Relaxed structures from a DFT study of the surface groups on Si(100)-(2×1), with one F on each dimer atom

They can include metastable forms, forms that only their symmetry keeps from distorting, and reference structures, such as a clean host or a free molecule. Many lattices were held, and may come from another functional. Learned potentials proposed many of the starting structures, and made any amorphous part.

A slab (8 F, 16 H and 56 Si atoms), relaxed in r2SCAN+rVV10 with the first 32 atoms held:
80
Lattice="10.8715 0 0 0 10.8715 0 0 0 20" pbc="T T F"
H 0.805 0.805 4.754
H 6.24 0.804 4.75
H 1.912 1.912 4.754
H 7.35 1.914 4.75
H 3.523 3.523 4.754
H 8.957 3.522 4.75
H 4.63 4.63 4.754
H 10.068 4.632 4.75
H 0.804 6.24 4.75
H 6.241 6.241 4.754
H 1.914 7.35 4.75
H 7.348 7.348 4.754
H 3.522 8.957 4.75
H 8.959 8.959 4.754
H 4.632 10.068 4.75
H 10.066 10.066 4.754
Si 0 0 5.677
Si 5.436 0 5.677
Si 2.718 2.718 5.677
Si 8.154 2.718 5.677
Si 0 5.436 5.677
Si 5.436 5.436 5.677
Si 2.718 8.154 5.677
Si 8.154 8.154 5.677
Si 4.077 1.359 7.036
Si 9.513 1.359 7.036
Si 1.359 4.077 7.036
Si 6.795 4.077 7.036
Si 4.077 6.795 7.036
Si 9.513 6.795 7.036
Si 1.359 9.513 7.036
Si 6.795 9.513 7.036
Si 8.134 0.02 8.392
Si 5.455 2.698 8.392
Si 10.852 2.738 8.392
Si 8.173 5.416 8.391
Si 2.698 5.455 8.392
Si 0.02 8.134 8.392
Si 5.416 8.173 8.392
Si 2.738 10.852 8.392
Si 1.359 1.359 9.677
Si 4.077 4.077 9.677
Si 6.795 6.795 9.678
Si 9.512 9.512 9.677
Si 6.795 1.359 9.816
Si 9.512 4.077 9.816
Si 1.359 6.795 9.816
Si 4.076 9.512 9.816
Si 0 0 11.002
Si 2.718 2.718 11.003
Si 5.436 5.436 11.002
Si 8.154 8.154 11.003
Si 5.436 0 11.206
Si 8.154 2.718 11.207
Si 0 5.436 11.206
Si 2.718 8.154 11.207
Si 9.569 1.303 12.471
Si 4.021 1.415 12.471
Si 1.415 4.021 12.471
Si 6.738 4.133 12.471
Si 4.133 6.739 12.471
Si 9.457 6.85 12.472
Si 6.851 9.457 12.471
Si 1.303 9.568 12.471
Si 2.215 0.502 13.672
Si 0.503 2.214 13.673
Si 4.933 3.221 13.673
Si 3.221 4.933 13.673
Si 7.65 5.939 13.673
Si 5.938 7.651 13.673
Si 10.368 8.657 13.673
Si 8.657 10.369 13.673
F 2.607 0.111 15.177
F 0.112 2.606 15.177
F 5.324 2.83 15.178
F 2.83 5.325 15.177
F 8.041 5.548 15.178
F 5.547 8.042 15.177
F 10.76 8.267 15.178
F 8.265 10.76 15.177

A slab (8 F, 16 H and 56 Si atoms), relaxed in rev-vdW-DF2 with the first 32 atoms held:
80
Lattice="10.8715 0 0 0 10.8715 0 0 0 20" pbc="T T F"
H 0.805 0.805 4.754
H 6.24 0.804 4.75
H 1.912 1.912 4.754
H 7.35 1.914 4.75
H 3.523 3.523 4.754
H 8.957 3.522 4.75
H 4.63 4.63 4.754
H 10.068 4.632 4.75
H 0.804 6.24 4.75
H 6.241 6.241 4.754
H 1.914 7.35 4.75
H 7.348 7.348 4.754
H 3.522 8.957 4.75
H 8.959 8.959 4.754
H 4.632 10.068 4.75
H 10.066 10.066 4.754
Si 0 0 5.677
Si 5.436 0 5.677
Si 2.718 2.718 5.677
Si 8.154 2.718 5.677
Si 0 5.436 5.677
Si 5.436 5.436 5.677
Si 2.718 8.154 5.677
Si 8.154 8.154 5.677
Si 4.077 1.359 7.036
Si 9.513 1.359 7.036
Si 1.359 4.077 7.036
Si 6.795 4.077 7.036
Si 4.077 6.795 7.036
Si 9.513 6.795 7.036
Si 1.359 9.513 7.036
Si 6.795 9.513 7.036
Si 8.135 0.019 8.403
Si 5.455 2.699 8.403
Si 10.852 2.737 8.403
Si 8.173 5.417 8.403
Si 2.699 5.455 8.403
Si 0.019 8.135 8.403
Si 5.417 8.173 8.403
Si 2.737 10.852 8.403
Si 1.359 1.359 9.701
Si 4.077 4.077 9.701
Si 6.795 6.795 9.701
Si 9.512 9.512 9.701
Si 6.795 1.359 9.834
Si 9.512 4.077 9.834
Si 1.359 6.795 9.834
Si 4.076 9.512 9.834
Si 0 0 11.038
Si 2.718 2.718 11.039
Si 5.436 5.436 11.038
Si 8.154 8.154 11.039
Si 5.436 0 11.232
Si 8.154 2.718 11.233
Si 0 5.436 11.232
Si 2.718 8.154 11.233
Si 9.565 1.306 12.514
Si 4.024 1.411 12.513
Si 1.411 4.025 12.513
Si 6.742 4.129 12.514
Si 4.13 6.742 12.514
Si 9.46 6.847 12.514
Si 6.847 9.46 12.513
Si 1.306 9.565 12.514
Si 2.219 0.499 13.726
Si 0.499 2.219 13.726
Si 4.936 3.217 13.726
Si 3.217 4.936 13.726
Si 7.654 5.935 13.726
Si 5.935 7.654 13.726
Si 10.372 8.653 13.726
Si 8.653 10.372 13.726
F 2.621 0.096 15.244
F 0.097 2.621 15.245
F 5.339 2.815 15.245
F 2.815 5.339 15.244
F 8.056 5.532 15.245
F 5.532 8.057 15.244
F 10.775 8.251 15.245
F 8.251 10.775 15.244

A slab (8 F, 16 H and 56 Si atoms), relaxed in PBEsol with the first 32 atoms held:
80
Lattice="10.8715 0 0 0 10.8715 0 0 0 20" pbc="T T F"
H 0.805 0.805 4.754
H 6.24 0.804 4.75
H 1.912 1.912 4.754
H 7.35 1.914 4.75
H 3.523 3.523 4.754
H 8.957 3.522 4.75
H 4.63 4.63 4.754
H 10.068 4.632 4.75
H 0.804 6.24 4.75
H 6.241 6.241 4.754
H 1.914 7.35 4.75
H 7.348 7.348 4.754
H 3.522 8.957 4.75
H 8.959 8.959 4.754
H 4.632 10.068 4.75
H 10.066 10.066 4.754
Si 0 0 5.677
Si 5.436 0 5.677
Si 2.718 2.718 5.677
Si 8.154 2.718 5.677
Si 0 5.436 5.677
Si 5.436 5.436 5.677
Si 2.718 8.154 5.677
Si 8.154 8.154 5.677
Si 4.077 1.359 7.036
Si 9.513 1.359 7.036
Si 1.359 4.077 7.036
Si 6.795 4.077 7.036
Si 4.077 6.795 7.036
Si 9.513 6.795 7.036
Si 1.359 9.513 7.036
Si 6.795 9.513 7.036
Si 8.133 0.02 8.391
Si 5.456 2.697 8.391
Si 10.851 2.738 8.391
Si 8.174 5.416 8.391
Si 2.697 5.456 8.391
Si 0.02 8.133 8.391
Si 5.416 8.174 8.391
Si 2.738 10.851 8.391
Si 1.359 1.359 9.678
Si 4.076 4.076 9.678
Si 6.795 6.795 9.678
Si 9.512 9.512 9.678
Si 6.795 1.359 9.815
Si 9.512 4.077 9.815
Si 1.359 6.795 9.815
Si 4.076 9.512 9.815
Si 0 0 11.006
Si 2.718 2.718 11.008
Si 5.436 5.436 11.006
Si 8.154 8.154 11.008
Si 5.436 0 11.202
Si 8.154 2.718 11.203
Si 0 5.436 11.202
Si 2.718 8.154 11.203
Si 9.566 1.306 12.47
Si 4.024 1.412 12.47
Si 1.412 4.024 12.47
Si 6.741 4.13 12.47
Si 4.13 6.741 12.469
Si 9.46 6.847 12.471
Si 6.847 9.46 12.47
Si 1.305 9.566 12.47
Si 2.214 0.503 13.668
Si 0.504 2.214 13.668
Si 4.932 3.222 13.668
Si 3.222 4.932 13.668
Si 7.649 5.94 13.668
Si 5.939 7.65 13.668
Si 10.367 8.658 13.669
Si 8.657 10.368 13.668
F 2.605 0.112 15.185
F 0.113 2.604 15.185
F 5.322 2.831 15.185
F 2.831 5.323 15.185
F 8.039 5.549 15.185
F 5.548 8.04 15.185
F 10.758 8.268 15.185
F 8.267 10.759 15.185
